Relaxed structures from a DFT study of La on Hf's site in a stack of amorphous HfO2 between TiN(001) electrodes with 5.2 more O per nm²

They can include metastable forms and reference structures, such as a clean host or a free molecule. Learned potentials proposed many of the starting structures, and made any amorphous part.

A periodic cell (Hf52LaN65O118Ti65), relaxed in r2SCAN:
301
Lattice="10.79 0 0 0 10.79 0 0.7237 -0.3621 28.615" pbc="T T T"
Ti 10.084 3.12 0.045
N 2.104 10.207 0.016
Ti 4.344 10.662 0.019
N 3.894 1.903 0.117
N 9.674 5.198 0.068
N 3 6.067 0.088
N 7.205 6.87 0.111
N 0.518 7.707 0.147
Ti 2.487 8.159 0.051
N 8.859 9.366 0.101
N 6.346 0.251 0.192
N 10.469 1.08 0.217
N 7.984 2.712 0.217
N 1.359 3.533 0.183
N 5.541 4.386 0.164
N 4.764 8.566 0.15
N 2.603 8.135 2.147
Ti 6.39 0.262 2.225
N 8.422 0.644 2.209
Ti 10.456 1.023 2.231
N 1.78 1.475 2.175
Ti 3.903 1.901 2.22
N 5.939 2.306 2.213
Ti 7.974 2.705 2.224
N 10.076 3.136 2.19
Ti 1.379 3.532 2.238
N 3.45 3.97 2.162
Ti 5.536 4.364 2.218
N 7.603 4.798 2.184
Ti 9.665 5.229 2.231
N 0.948 5.627 2.17
Ti 3.017 6.045 2.206
N 5.112 6.467 2.171
Ti 7.213 6.878 2.222
N 9.251 7.289 2.167
Ti 0.488 7.733 2.207
Ti 4.723 8.552 2.192
N 6.785 8.957 2.175
Ti 8.867 9.372 2.203
N 0.111 9.784 2.228
Ti 2.131 10.207 2.199
N 4.268 10.614 2.163
N 6.352 0.234 4.348
Ti 1.777 1.465 4.306
N 3.861 1.89 4.325
N 8.006 2.717 4.347
Ti 10.076 3.127 4.306
N 1.368 3.55 4.332
Ti 3.448 3.958 4.297
N 5.521 4.375 4.32
Ti 7.599 4.791 4.328
N 9.668 5.214 4.317
Ti 0.948 5.624 4.292
N 3.028 6.041 4.294
Ti 5.107 6.461 4.317
N 7.186 6.876 4.307
Ti 9.254 7.299 4.327
N 0.534 7.707 4.325
Ti 2.618 8.133 4.296
N 4.691 8.54 4.301
Ti 6.769 8.96 4.316
N 8.839 9.368 4.336
N 2.193 10.197 4.311
Ti 4.269 10.613 4.285
Ti 8.426 0.648 4.36
N 10.493 1.06 4.352
Ti 5.944 2.298 4.354
Ti 0.112 9.789 4.359
Ti 3.855 1.876 6.448
Ti 1.365 3.533 6.429
Ti 5.523 4.332 6.413
Ti 9.686 5.194 6.423
N 0.952 5.621 6.421
Ti 3.004 6.013 6.386
N 5.108 6.449 6.424
Ti 7.207 6.887 6.401
Ti 0.523 7.702 6.43
N 2.615 8.121 6.444
Ti 4.707 8.578 6.403
Ti 2.217 10.216 6.44
N 4.275 10.61 6.431
Ti 6.332 0.234 6.478
N 8.422 0.649 6.498
Ti 10.498 1.08 6.471
N 1.781 1.477 6.467
N 5.936 2.293 6.493
Ti 8.025 2.703 6.463
N 10.084 3.134 6.456
N 3.446 3.952 6.453
N 7.596 4.792 6.468
N 9.258 7.296 6.465
N 6.761 8.954 6.475
Ti 8.813 9.386 6.475
N 10.915 9.781 6.491
N 3.038 6.01 8.408
N 7.174 6.871 8.447
N 10.521 1.085 8.542
N 3.841 1.892 8.488
N 8.004 2.737 8.514
N 1.38 3.521 8.498
N 5.54 4.344 8.509
N 9.649 5.22 8.463
Ti 5.11 6.409 8.511
N 0.558 7.696 8.545
N 4.699 8.539 8.462
N 8.809 9.376 8.542
N 2.221 10.208 8.485
N 6.326 0.219 8.585
Ti 2.674 8.114 8.621
Ti 7.627 4.812 8.696
Ti 0.978 5.587 8.745
Ti 9.217 7.298 8.749
Ti 10.945 9.787 8.741
Ti 1.758 1.519 8.819
Ti 5.943 2.287 8.812
Ti 3.428 3.955 8.804
Ti 6.669 8.896 8.843
Ti 8.436 0.653 8.873
Ti 10.046 3.185 8.946
Ti 4.236 -0.105 9.003
O 1.025 5.496 10.447
O 5.045 6.171 10.356
O 2.893 8.053 10.441
O 9.157 7.345 10.535
O 0.3 9.751 10.521
O 8.548 0.879 10.591
O 5.691 2.408 10.605
O 9.856 3.51 10.646
O 3.674 3.836 10.613
O 7.524 4.861 10.576
O 4.135 0.205 10.718
O 1.896 1.552 10.669
O 6.386 8.51 10.662
Hf 5.654 4.419 11.268
La 0.769 7.481 11.508
Hf 4.455 7.639 11.64
Hf 3.757 2.007 11.88
Hf 1.128 0.108 12.02
Hf 7.966 8.262 12.034
Hf 8.915 4.422 12.258
O 7.368 3.056 12.492
O 7.524 10.23 12.512
Hf 8.577 1.223 12.593
O 1.803 9.216 12.71
O 5.348 6.038 12.792
O 10.29 0.386 12.94
O 8.136 6.31 12.915
O 2.928 6.853 12.879
O 9.77 8.407 12.871
O 4.828 3.593 13.014
O 2.346 3.661 13.036
O 4.559 9.047 13.025
O 2.546 1.033 13.183
O 9.836 2.885 13.204
O 10.485 5.365 13.422
O 5.029 1.124 13.543
O 6.874 8.196 13.791
Hf 3.451 5.175 13.915
Hf 6.128 10.116 14.037
Hf 0.712 3.595 14.192
Hf 2.898 8.648 14.312
Hf 6.244 2.784 14.409
Hf 9.767 7.139 14.352
O 7.492 1.124 14.466
Hf 6.576 6.285 14.506
O 7.483 4.416 14.612
O 0.856 7.712 14.881
Hf 3.3 0.994 15.171
O 1.811 5.032 15.158
O 1.896 10.168 15.25
O 4.97 5.183 15.306
O 4.407 9.904 15.294
O 1.688 2.207 15.529
O 3.311 7.101 15.593
O 9.301 8.679 15.622
O 8.361 6.405 15.691
O 10.049 0.707 15.834
O 4.76 2.408 15.848
O 10.21 3.479 15.919
O 6.873 9.95 16.018
Hf 10.997 9.62 16.227
O 6.138 7.393 16.268
Hf 8.634 4.5 16.442
O 7.341 2.749 16.454
Hf 8.182 0.764 16.557
Hf 1.448 6.558 16.614
Hf 11.157 2.041 17.113
Hf 7.87 8.226 17.123
O 3.541 0.473 17.208
O 10.447 5.74 17.193
Hf 4.59 6.413 17.176
Hf 5.081 9.854 17.329
O 0.85 8.226 17.477
Hf 5.621 2.752 17.708
O 8.987 9.936 17.737
O 0.764 0.118 17.817
O 6.413 0.808 17.909
O 5.78 4.755 17.891
O 2.762 5.805 17.945
O 4.083 8.265 17.893
O 9.342 1.727 18.122
O 8.399 4.337 18.398
O 8.119 6.698 18.381
O 1.723 2.275 18.598
O 6.535 8.962 18.568
Hf 2.631 0.458 19.035
Hf 9.922 5.927 19.144
O 4.485 2.07 19.244
O 10.662 3.974 19.429
O 4.926 6.451 19.434
Hf 10.092 10.504 19.393
O 4.529 10.291 19.469
O 6.802 2.817 19.653
Hf 6.853 5.475 19.655
O 9.693 8.374 19.827
Hf 8.865 2.854 19.875
Hf 6.276 0.654 20.006
O 0.918 6.562 19.981
O 1.318 9.925 19.953
Hf 2.913 6.11 20.052
O 2.935 4.113 20.198
Hf 5.218 8.38 20.235
O 8.311 0.641 20.321
O 10.578 1.525 20.466
Hf 1.243 2.993 20.579
O 7.121 7.301 20.632
O 8.65 5.055 20.674
O 3.033 8.026 20.802
O 2.629 1.387 20.869
Hf 4.45 3.026 21.058
Hf 0.788 8.341 21.065
O 6.389 9.756 21.297
O 5.654 4.641 21.359
O 10.171 9.903 21.54
Hf 8.485 8.495 21.59
O 5.504 1.415 21.765
O 8.895 2.863 21.978
O 0.59 4.298 22.047
O 9.848 7.136 22.099
O 2.969 5.912 22.164
O 5.187 7.417 22.157
Hf 9.576 0.952 22.356
O 3.823 9.998 22.399
O 3.093 2.977 22.643
Hf 9.424 4.994 22.674
Hf 2.708 0.828 22.871
O 8.18 10.274 22.945
O 0.691 1.394 23.003
O 1.379 8.353 23.021
Hf 3.453 7.864 23.073
Hf 5.751 -0.203 23.187
Hf 5.852 5.623 23.177
O 7.72 5.964 23.233
Hf 1.999 4.729 23.487
O 6.385 3.743 24.228
O 10.889 5.733 24.187
O 4.221 1.108 24.251
O 6.833 1.079 24.382
O 9.286 3.875 24.417
O 3.932 4.545 24.421
O 6.594 9.164 24.436
O 9.433 1.176 24.522
O 1.851 -0.056 24.568
O 2.405 6.63 24.629
O 4.954 6.814 24.582
O 9.662 8.825 24.611
O 4.071 9.113 24.66
Hf 11.224 7.707 24.775
O 1.208 3.338 24.85
Hf 4.827 2.828 25.087
Hf 8.305 10.16 25.101
Hf 11.385 1.437 25.22
Hf 7.894 2.608 25.214
Hf 10.489 4.595 25.954
Hf 5.598 8.267 25.952
Hf 3.671 5.791 26.081
Hf 2.971 9.942 26.089
O 1.24 8.839 26.362
O 6.206 2.5 26.535
O 10.174 6.657 26.562
O 10.245 -0.187 26.722
O 2.274 1.046 26.737
O 8.072 0.991 26.732
O 8.471 4.187 26.724
O 1.689 5.238 26.745
O 7.517 8.809 26.719
O 10.639 2.66 26.802
O 4.023 3.777 26.758
O 5.695 6.244 26.789
O 3.598 7.819 26.802
O 4.961 10.148 26.783
Ti 11.362 9.552 28.036
Ti 9.133 0.39 28.204
Ti 6.724 1.896 28.203
Ti 10.01 6.871 28.368
Ti 8.288 4.417 28.509
Ti 7.543 8.608 28.544
Ti 2.459 1.141 28.577
Ti 4.189 3.566 28.593
Ti 1.681 5.229 28.583
Ti 5.889 6.111 28.583

A periodic cell (Hf52LaN65O118Ti65), relaxed in r2SCAN:
301
Lattice="10.79 0 0 0 10.79 0 0.7237 -0.3621 28.615" pbc="T T T"
Ti 10.087 3.123 0.042
Ti 2.482 8.174 0.048
N 2.112 10.216 0.016
Ti 4.353 10.666 0.017
N 3.898 1.907 0.103
N 5.538 4.373 0.141
N 9.67 5.197 0.057
N 2.999 6.071 0.071
N 7.206 6.871 0.108
N 0.519 7.712 0.142
N 4.772 8.569 0.149
N 8.863 9.37 0.097
N 6.35 0.262 0.184
N 10.467 1.083 0.21
N 7.981 2.715 0.211
N 1.359 3.536 0.177
N 2.605 8.139 2.142
Ti 6.391 0.271 2.219
N 8.424 0.648 2.206
Ti 10.456 1.026 2.226
N 1.782 1.479 2.169
Ti 3.906 1.906 2.216
N 5.939 2.309 2.223
Ti 7.971 2.708 2.217
N 10.077 3.138 2.186
Ti 1.384 3.535 2.232
N 3.451 3.973 2.154
Ti 5.533 4.358 2.211
N 7.602 4.798 2.18
Ti 9.666 5.229 2.228
N 0.948 5.63 2.164
Ti 3.017 6.045 2.199
N 5.113 6.467 2.165
Ti 7.216 6.877 2.218
N 9.252 7.291 2.162
Ti 0.489 7.736 2.203
Ti 4.727 8.557 2.188
N 6.788 8.961 2.172
Ti 8.869 9.376 2.198
N 0.113 9.788 2.227
Ti 2.134 10.213 2.195
N 4.271 10.618 2.16
N 6.353 0.237 4.345
N 10.494 1.062 4.349
Ti 1.778 1.468 4.302
N 3.862 1.892 4.321
N 8.007 2.719 4.343
Ti 10.076 3.129 4.302
N 1.369 3.552 4.327
Ti 3.449 3.96 4.294
N 5.521 4.377 4.315
Ti 7.599 4.792 4.324
N 9.669 5.216 4.313
Ti 0.95 5.626 4.287
N 3.029 6.043 4.288
Ti 5.108 6.462 4.311
N 7.187 6.878 4.304
Ti 9.254 7.301 4.323
N 0.536 7.71 4.321
Ti 2.62 8.135 4.291
N 4.692 8.542 4.298
Ti 6.77 8.963 4.312
N 8.841 9.37 4.333
N 2.195 10.199 4.309
Ti 4.271 10.615 4.281
Ti 8.427 0.651 4.357
Ti 5.944 2.3 4.353
Ti 0.113 9.792 4.356
Ti 3.856 1.878 6.446
Ti 1.367 3.535 6.426
N 3.447 3.954 6.45
Ti 5.523 4.334 6.41
Ti 9.687 5.196 6.419
N 0.953 5.623 6.418
Ti 3.005 6.015 6.383
N 5.109 6.451 6.422
Ti 7.207 6.889 6.399
Ti 0.524 7.704 6.426
N 2.617 8.122 6.442
Ti 4.709 8.579 6.4
Ti 2.218 10.217 6.438
N 4.276 10.612 6.429
Ti 6.334 0.234 6.476
N 8.423 0.65 6.496
Ti 10.499 1.081 6.467
N 1.782 1.479 6.465
N 5.938 2.294 6.493
Ti 8.026 2.705 6.461
N 10.086 3.136 6.453
N 7.597 4.794 6.465
N 9.259 7.298 6.462
N 6.762 8.955 6.473
Ti 8.814 9.387 6.473
N 10.916 9.783 6.489
N 3.04 6.011 8.406
N 7.175 6.872 8.446
N 10.522 1.087 8.541
N 3.843 1.893 8.487
N 8.005 2.737 8.511
N 1.382 3.522 8.497
N 5.54 4.345 8.506
N 9.651 5.223 8.46
Ti 5.11 6.409 8.512
N 0.558 7.698 8.544
N 4.7 8.54 8.461
N 8.81 9.377 8.541
N 2.222 10.208 8.483
N 6.328 0.219 8.583
Ti 2.676 8.115 8.62
Ti 7.627 4.813 8.691
Ti 0.979 5.59 8.743
Ti 9.218 7.299 8.749
Ti 10.947 9.788 8.739
Ti 1.76 1.519 8.817
Ti 5.944 2.288 8.809
Ti 3.43 3.955 8.804
Ti 6.669 8.895 8.843
Ti 8.437 0.655 8.872
Ti 10.049 3.185 8.938
Ti 4.239 -0.106 8.998
O 1.026 5.499 10.445
O 5.047 6.169 10.359
O 2.894 8.052 10.443
O 9.156 7.344 10.537
O 0.304 9.753 10.522
O 8.544 0.882 10.592
O 5.695 2.407 10.605
O 9.86 3.51 10.64
O 3.678 3.832 10.614
O 7.524 4.859 10.572
O 4.142 0.201 10.716
O 1.902 1.548 10.669
O 6.384 8.508 10.665
Hf 5.656 4.415 11.273
La 0.767 7.484 11.508
Hf 4.454 7.637 11.643
Hf 3.762 1.997 11.873
Hf 1.127 0.109 12.022
Hf 7.963 8.257 12.038
Hf 8.921 4.426 12.244
O 7.367 3.069 12.5
O 7.523 10.228 12.518
Hf 8.573 1.224 12.593
O 1.797 9.216 12.719
O 5.342 6.033 12.796
O 10.287 0.392 12.937
O 8.127 6.302 12.918
O 2.926 6.856 12.891
O 9.767 8.404 12.875
O 4.822 3.585 13.019
O 2.333 3.664 13.037
O 4.556 9.043 13.035
O 2.552 1.032 13.184
O 9.832 2.891 13.204
O 10.486 5.372 13.414
O 5.031 1.117 13.547
O 6.873 8.193 13.797
Hf 3.445 5.167 13.91
Hf 6.127 10.112 14.042
Hf 0.703 3.606 14.195
Hf 2.893 8.645 14.322
Hf 6.24 2.778 14.418
Hf 9.765 7.138 14.358
O 7.493 1.123 14.47
Hf 6.566 6.283 14.514
O 7.459 4.416 14.641
O 0.85 7.712 14.896
Hf 3.294 0.991 15.173
O 1.808 5.04 15.163
O 4.948 5.195 15.313
O 4.403 9.905 15.305
O 1.894 10.171 15.257
O 1.683 2.21 15.528
O 3.298 7.123 15.63
O 9.3 8.679 15.627
O 8.358 6.406 15.693
O 10.049 0.708 15.839
O 4.753 2.405 15.854
O 10.199 3.488 15.925
O 6.871 9.948 16.024
Hf 10.997 9.619 16.238
O 6.132 7.39 16.28
O 7.331 2.738 16.466
Hf 8.618 4.502 16.458
Hf 8.18 0.763 16.563
Hf 1.443 6.557 16.633
Hf 11.154 2.045 17.109
Hf 7.868 8.226 17.124
O 3.541 0.474 17.224
O 10.435 5.748 17.209
Hf 4.585 6.402 17.188
Hf 5.078 9.851 17.338
O 0.855 8.23 17.492
Hf 5.603 2.731 17.722
O 8.996 9.934 17.739
O 0.773 0.13 17.826
O 6.409 0.799 17.919
O 5.764 4.734 17.896
O 4.103 8.254 17.93
O 2.757 5.785 17.964
O 9.339 1.729 18.122
O 8.369 4.33 18.41
O 8.102 6.692 18.377
O 1.733 2.299 18.588
O 6.546 8.975 18.581
Hf 2.655 0.49 19.063
Hf 9.903 5.953 19.157
O 4.471 2.053 19.266
O 10.638 3.982 19.412
O 4.921 6.428 19.443
Hf 10.111 10.499 19.387
O 4.526 10.283 19.485
O 6.784 2.795 19.682
Hf 6.841 5.455 19.664
O 9.716 8.344 19.808
Hf 8.848 2.844 19.876
Hf 6.288 0.617 20.022
O 0.923 6.54 19.99
O 1.353 9.938 19.96
Hf 2.917 6.086 20.072
Hf 5.216 8.362 20.227
O 8.32 0.619 20.32
O 2.945 4.094 20.307
O 10.58 1.52 20.457
Hf 1.21 3.012 20.535
O 7.119 7.281 20.632
O 8.647 5.041 20.68
O 3.029 8.004 20.799
O 2.626 1.453 20.916
Hf 4.487 2.987 21.106
Hf 0.808 8.338 21.052
O 6.393 9.72 21.31
O 5.659 4.637 21.36
O 10.19 9.891 21.507
Hf 8.494 8.489 21.575
O 5.523 1.358 21.784
O 8.904 2.848 21.977
O 0.623 4.268 22.067
O 9.837 7.115 22.09
O 2.961 5.911 22.189
O 5.178 7.411 22.156
Hf 9.592 0.934 22.353
O 3.798 9.98 22.382
Hf 9.423 4.988 22.672
Hf 2.723 0.812 22.895
O 3.354 2.879 22.858
O 8.237 10.224 22.932
O 0.704 1.389 23.004
O 1.369 8.339 23.013
Hf 3.444 7.861 23.074
Hf 5.728 -0.267 23.215
Hf 5.846 5.63 23.174
O 7.717 5.938 23.245
Hf 1.975 4.778 23.535
O 6.315 3.705 24.169
O 10.894 5.731 24.191
O 6.872 1.019 24.334
O 4.228 0.969 24.352
O 9.261 3.878 24.417
O 3.884 4.621 24.444
O 6.632 9.122 24.429
O 9.434 1.18 24.511
O 1.828 -0.075 24.567
O 2.399 6.671 24.649
O 4.966 6.815 24.591
O 9.683 8.826 24.624
O 4.113 9.11 24.638
O 1.206 3.333 24.844
Hf 11.235 7.715 24.8
Hf 4.704 2.836 24.984
Hf 8.319 10.159 25.089
Hf 11.374 1.431 25.216
Hf 7.833 2.596 25.168
Hf 10.462 4.585 25.958
Hf 5.619 8.261 25.957
Hf 3.673 5.813 26.109
Hf 3.008 9.971 26.064
O 1.259 8.866 26.367
O 6.134 2.467 26.452
O 10.17 6.656 26.559
O 10.225 -0.174 26.713
O 8.054 1.024 26.719
O 2.275 1.052 26.73
O 4.008 3.772 26.735
O 8.445 4.168 26.717
O 1.68 5.243 26.738
O 7.533 8.817 26.722
O 10.646 2.663 26.801
O 5.705 6.247 26.792
O 3.609 7.844 26.799
O 4.987 10.144 26.782
Ti 11.36 9.568 28.023
Ti 6.694 1.909 28.124
Ti 9.116 0.41 28.197
Ti 10.008 6.871 28.369
Ti 8.284 4.405 28.501
Ti 7.55 8.61 28.544
Ti 2.464 1.144 28.571
Ti 4.185 3.568 28.563
Ti 1.679 5.233 28.575
Ti 5.894 6.114 28.587

A periodic cell (Hf53N65O118Ti65), relaxed in r2SCAN:
301
Lattice="10.79 0 0 0 10.79 0 0.7237 -0.3621 28.615" pbc="T T T"
N 2.097 10.236 0.027
Ti 4.339 10.69 0.028
N 3.885 1.932 0.121
Ti 10.075 3.148 0.052
N 9.659 5.224 0.073
N 2.989 6.091 0.096
N 7.195 6.897 0.122
Ti 2.475 8.188 0.064
N 8.849 9.394 0.113
N 6.336 0.288 0.196
N 10.455 1.109 0.223
N 7.97 2.743 0.222
N 1.348 3.56 0.195
N 5.528 4.402 0.161
N 0.505 7.734 0.159
N 4.757 8.592 0.168
Ti 6.377 0.303 2.233
N 8.41 0.68 2.219
Ti 10.442 1.058 2.241
N 1.769 1.509 2.185
Ti 3.894 1.936 2.229
N 5.925 2.341 2.235
Ti 7.958 2.742 2.23
N 10.063 3.171 2.2
N 3.438 4.004 2.176
Ti 5.522 4.391 2.228
N 7.589 4.829 2.196
Ti 9.653 5.261 2.244
N 0.935 5.66 2.183
Ti 3.002 6.075 2.218
N 5.1 6.497 2.184
Ti 7.204 6.908 2.233
N 9.238 7.322 2.181
Ti 0.474 7.767 2.219
N 2.591 8.169 2.161
Ti 4.71 8.586 2.205
N 6.773 8.992 2.185
Ti 8.856 9.406 2.213
N 0.099 9.82 2.244
Ti 2.119 10.242 2.21
N 4.256 10.649 2.174
Ti 1.37 3.567 2.251
Ti 1.766 1.514 4.32
N 3.846 1.931 4.339
Ti 10.062 3.167 4.319
Ti 3.435 3.998 4.317
N 5.506 4.414 4.336
Ti 7.584 4.827 4.34
N 9.655 5.252 4.33
Ti 0.935 5.663 4.306
N 3.014 6.08 4.312
Ti 5.092 6.496 4.337
N 7.17 6.913 4.315
Ti 9.238 7.336 4.348
N 0.521 7.745 4.332
Ti 2.606 8.168 4.315
N 4.677 8.579 4.315
Ti 6.751 8.999 4.327
N 8.822 9.409 4.336
N 2.182 10.238 4.317
Ti 4.255 10.655 4.297
N 6.336 0.275 4.357
Ti 8.408 0.693 4.367
N 10.48 1.105 4.357
Ti 5.927 2.341 4.37
N 7.992 2.758 4.359
N 1.354 3.592 4.352
Ti 10.889 9.832 4.383
Ti 1.35 3.595 6.447
Ti 5.51 4.375 6.436
Ti 9.678 5.227 6.434
Ti 2.98 6.051 6.413
N 5.09 6.493 6.443
Ti 7.187 6.919 6.404
Ti 0.517 7.732 6.435
Ti 4.691 8.62 6.412
Ti 2.213 10.272 6.439
N 4.262 10.656 6.448
Ti 6.313 0.283 6.485
N 8.405 0.7 6.501
Ti 10.484 1.146 6.463
N 1.766 1.532 6.484
Ti 3.836 1.925 6.47
N 5.92 2.339 6.515
Ti 8.006 2.748 6.481
N 10.071 3.183 6.479
N 3.428 3.999 6.482
N 7.582 4.833 6.485
N 0.935 5.668 6.458
N 9.242 7.34 6.474
N 2.6 8.166 6.458
N 6.741 8.997 6.484
Ti 8.781 9.445 6.463
N 10.9 9.833 6.5
N 3 6.054 8.445
N 3.819 1.939 8.505
N 7.987 2.778 8.535
N 5.53 4.394 8.549
N 9.645 5.276 8.486
Ti 5.112 6.473 8.509
N 7.171 6.904 8.456
N 4.665 8.584 8.517
N 8.794 9.439 8.519
N 2.204 10.262 8.488
N 6.318 0.268 8.595
N 10.509 1.133 8.551
N 1.356 3.61 8.574
Ti 9.192 7.341 8.65
N 0.538 7.76 8.552
Ti 2.657 8.163 8.592
Ti 10.913 9.875 8.603
Ti 7.618 4.849 8.727
Ti 1.752 1.558 8.848
Ti 5.92 2.323 8.819
Ti 3.392 4.012 8.811
Ti 6.685 8.959 8.841
Ti 8.422 0.703 8.886
Ti 0.938 5.67 8.852
Ti 4.224 -0.083 8.995
Ti 10.052 3.236 8.952
O 5.03 6.251 10.366
O 9.3 7.483 10.475
O 2.65 8.027 10.462
O 0.29 9.756 10.481
O 8.572 0.875 10.613
O 5.649 2.434 10.619
O 3.633 3.892 10.631
O 7.511 4.863 10.615
O 0.86 5.915 10.598
O 6.515 8.541 10.624
O 4.118 0.197 10.715
O 1.878 1.546 10.701
O 9.89 3.581 10.655
Hf 5.609 4.468 11.231
Hf 0.577 7.851 11.151
Hf 4.238 7.57 11.66
Hf 3.77 2.002 11.89
Hf 1.174 0.049 12.03
Hf 7.993 8.208 11.993
Hf 8.914 4.334 12.311
O 7.442 2.92 12.508
O 7.613 10.137 12.548
Hf 8.639 1.135 12.618
O 1.67 8.997 12.592
O 9.968 8.199 12.697
O 5.319 6.002 12.785
O 8.178 6.28 12.88
O 2.889 6.748 12.918
O 10.346 0.247 12.964
O 4.878 3.559 12.996
O 4.495 8.995 12.985
O 9.933 2.756 13.146
O 2.399 3.504 13.069
O 2.612 0.876 13.176
O 5.067 1.074 13.524
O 10.408 5.185 13.623
O 6.848 8.134 13.739
Hf 3.48 5.076 13.917
Hf 6.124 10.043 14.014
Hf 0.732 3.488 14.223
Hf 9.842 7.048 14.29
Hf 2.826 8.553 14.291
Hf 6.284 2.713 14.387
O 7.514 1.043 14.47
Hf 6.59 6.238 14.477
O 7.516 4.368 14.553
O 0.88 7.643 14.909
Hf 3.328 0.911 15.173
O 1.858 4.945 15.167
O 1.873 10.09 15.211
O 4.988 5.139 15.305
O 4.405 9.827 15.273
O 1.711 2.108 15.542
O 9.306 8.633 15.513
O 3.315 7.078 15.612
O 8.388 6.366 15.653
O 10.064 0.643 15.823
O 4.782 2.339 15.833
O 10.223 3.373 15.921
O 6.878 9.887 15.991
O 6.15 7.335 16.242
Hf 10.981 9.544 16.222
O 7.361 2.707 16.423
Hf 8.673 4.457 16.41
Hf 8.196 0.706 16.537
Hf 1.467 6.483 16.621
Hf 11.178 1.962 17.12
Hf 7.893 8.166 17.064
O 3.544 0.399 17.205
O 10.466 5.649 17.168
Hf 4.607 6.363 17.175
Hf 5.098 9.791 17.312
O 0.808 8.136 17.484
Hf 5.641 2.705 17.694
O 9.032 9.855 17.687
O 0.789 0.05 17.812
O 6.431 0.757 17.884
O 5.795 4.707 17.883
O 4.107 8.209 17.906
O 2.783 5.742 17.957
O 9.356 1.654 18.114
O 8.417 4.291 18.367
O 8.151 6.661 18.351
O 6.561 8.907 18.533
O 1.747 2.23 18.602
Hf 2.67 0.431 19.056
Hf 9.938 5.892 19.121
O 4.502 2.026 19.236
O 10.672 3.931 19.412
O 4.941 6.397 19.431
Hf 10.114 10.451 19.377
O 4.556 10.245 19.462
O 6.823 2.765 19.633
Hf 6.872 5.433 19.644
O 9.717 8.341 19.819
Hf 8.878 2.805 19.853
Hf 6.306 0.6 19.985
O 0.933 6.513 19.985
O 1.352 9.903 19.963
Hf 2.931 6.064 20.067
Hf 5.241 8.331 20.213
O 8.334 0.584 20.295
O 2.946 4.065 20.278
O 10.594 1.476 20.45
Hf 1.231 2.958 20.568
O 7.139 7.255 20.609
O 8.676 5.02 20.651
O 3.047 7.985 20.791
O 2.664 1.399 20.903
Hf 4.49 2.972 21.079
Hf 0.811 8.307 21.062
O 5.68 4.607 21.344
O 6.424 9.7 21.271
O 10.195 9.868 21.531
Hf 8.5 8.471 21.57
O 5.566 1.363 21.749
O 8.926 2.826 21.954
O 0.633 4.26 22.061
O 9.854 7.102 22.092
O 5.201 7.392 22.146
O 2.991 5.892 22.181
Hf 9.612 0.92 22.352
O 3.858 9.966 22.395
Hf 9.44 4.977 22.66
O 3.323 2.886 22.805
Hf 2.755 0.795 22.898
O 8.202 10.238 22.927
O 0.73 1.398 22.984
O 1.393 8.336 23.015
Hf 3.472 7.858 23.078
Hf 5.804 -0.234 23.17
Hf 5.85 5.612 23.162
O 7.723 5.921 23.216
Hf 1.993 4.766 23.525
O 6.335 3.706 24.185
O 10.897 5.732 24.187
O 4.276 0.994 24.312
O 6.901 1.036 24.35
O 9.277 3.871 24.412
O 3.9 4.601 24.448
O 6.61 9.146 24.439
O 9.458 1.169 24.51
O 1.848 -0.054 24.574
O 2.404 6.65 24.643
O 4.974 6.811 24.584
O 9.682 8.835 24.609
O 4.056 9.082 24.675
O 1.221 3.342 24.849
Hf 11.236 7.718 24.796
Hf 4.736 2.834 25.017
Hf 8.319 10.165 25.105
Hf 11.39 1.45 25.218
Hf 7.859 2.604 25.19
Hf 10.468 4.602 25.959
Hf 5.6 8.273 25.958
Hf 3.669 5.811 26.111
Hf 2.985 9.962 26.094
O 1.241 8.865 26.372
O 6.151 2.484 26.476
O 10.166 6.671 26.559
O 10.224 -0.172 26.729
O 8.067 1.034 26.728
O 2.27 1.068 26.739
O 8.452 4.198 26.721
O 7.518 8.835 26.73
O 10.643 2.679 26.805
O 4.01 3.784 26.754
O 1.676 5.256 26.753
O 5.692 6.265 26.805
O 3.595 7.838 26.82
O 4.966 10.152 26.794
Ti 11.348 9.583 28.041
Ti 9.114 0.426 28.213
Ti 6.693 1.93 28.158
Ti 9.997 6.894 28.37
Ti 8.276 4.434 28.508
Ti 2.45 1.17 28.582
Ti 4.175 3.593 28.586
Ti 1.666 5.257 28.592
Ti 5.882 6.14 28.602
Ti 7.534 8.637 28.557
